Relaxed structures: P63/mmc WB2(0001) on P63/mmc Ru(0001)

3 cells of WB2(0001) on 4 of Ru(0001), with [01-10] along [11-20]; the film is strained by +3.7% and +3.7% in the plane and −1.8% along its normal. The learned potential PET-MAD placed the film on the substrate, for up to three pairs of terminations. DFT then relaxed up to 6 Å on each side of the interface, with the rest of the substrate held and the rest of the film rigid, and the same atoms of each slab alone.

The interface (24 B, 24 Ru and 12 W atoms), relaxed in r2SCAN+rVV10:
60
Lattice="5.3983 0 0 -2.6992 4.6751 0 0 0 38.4" pbc="T T F"
Ru 0.001 1.557 6.736
Ru 2.7 1.557 6.736
Ru -1.349 3.895 6.736
Ru 1.35 3.895 6.736
Ru 1.35 0.779 8.788
Ru 4.049 0.779 8.788
Ru 0 3.117 8.788
Ru 2.699 3.117 8.788
Ru -0.001 1.557 10.94
Ru 2.699 1.557 10.94
Ru -1.35 3.895 10.94
Ru 1.349 3.895 10.94
Ru 1.342 0.793 13.064
Ru 4.047 0.773 13.06
Ru -0.023 3.118 13.062
Ru 2.689 3.118 13.081
Ru 2.741 1.548 15.18
Ru -0.005 1.561 15.199
Ru -1.368 3.94 15.175
Ru 1.315 3.859 15.176
Ru 4.147 0.665 17.318
Ru 1.389 0.947 17.327
Ru -0.161 3.085 17.323
Ru 2.696 3.129 17.269
W 3.512 1.662 19.525
W 1.04 3.126 19.525
W -1.836 4.532 19.526
B 4.502 0.012 21.056
B 1.783 1.529 21.059
B -0.87 3.095 21.06
B 3.614 1.538 21.709
B 0.895 3.104 21.71
B -1.79 4.674 21.708
W 1.805 1.544 23.292
W -0.891 3.103 23.292
W 1.804 4.666 23.291
B 0.006 1.547 24.83
B 3.605 1.547 24.829
B 0.906 3.105 24.829
B 2.705 3.106 24.83
B -1.793 4.664 24.829
B 0.006 4.664 24.83
W 1.805 1.547 26.364
W -0.894 3.106 26.364
W 1.805 4.664 26.364
B 3.606 1.545 27.922
B 0.907 3.104 27.922
B -1.792 4.662 27.922
B 1.806 1.548 28.572
B -0.893 3.106 28.572
B 1.806 4.664 28.572
W 3.608 1.549 30.147
W 0.909 3.107 30.147
W -1.79 4.665 30.147
B 0.008 1.547 31.657
B 1.805 1.547 31.673
B -0.894 3.105 31.673
B 2.707 3.106 31.657
B 0.008 4.664 31.657
B 1.805 4.663 31.673

The strained slab of P63/mmc WB2(0001) alone (24 B and 12 W atoms), relaxed in r2SCAN+rVV10:
36
Lattice="5.3983 0 0 -2.6992 4.6751 0 0 0 25.6" pbc="T T F"
W 3.602 1.541 6.742
W 0.902 3.1 6.742
W -1.797 4.658 6.742
B 1.799 1.536 8.197
B -0.9 3.095 8.197
B 1.799 4.653 8.197
B 3.601 1.54 8.846
B 0.902 3.098 8.846
B -1.798 4.657 8.846
W 1.8 1.539 10.455
W -0.899 3.097 10.455
W 1.8 4.656 10.455
B 0.001 1.539 11.989
B 3.6 1.539 11.989
B 0.901 3.098 11.989
B 2.7 3.098 11.989
B -1.799 4.656 11.989
B 0.001 4.656 11.989
W 1.8 1.539 13.523
W -0.899 3.098 13.523
W 1.8 4.656 13.523
B 3.601 1.538 15.081
B 0.902 3.096 15.081
B -1.797 4.654 15.081
B 1.801 1.54 15.731
B -0.898 3.098 15.731
B 1.801 4.657 15.731
W 3.603 1.541 17.306
W 0.903 3.099 17.306
W -1.796 4.658 17.306
B 0.003 1.54 18.817
B 1.8 1.539 18.832
B -0.9 3.097 18.832
B 2.702 3.098 18.817
B 0.003 4.656 18.817
B 1.8 4.656 18.832
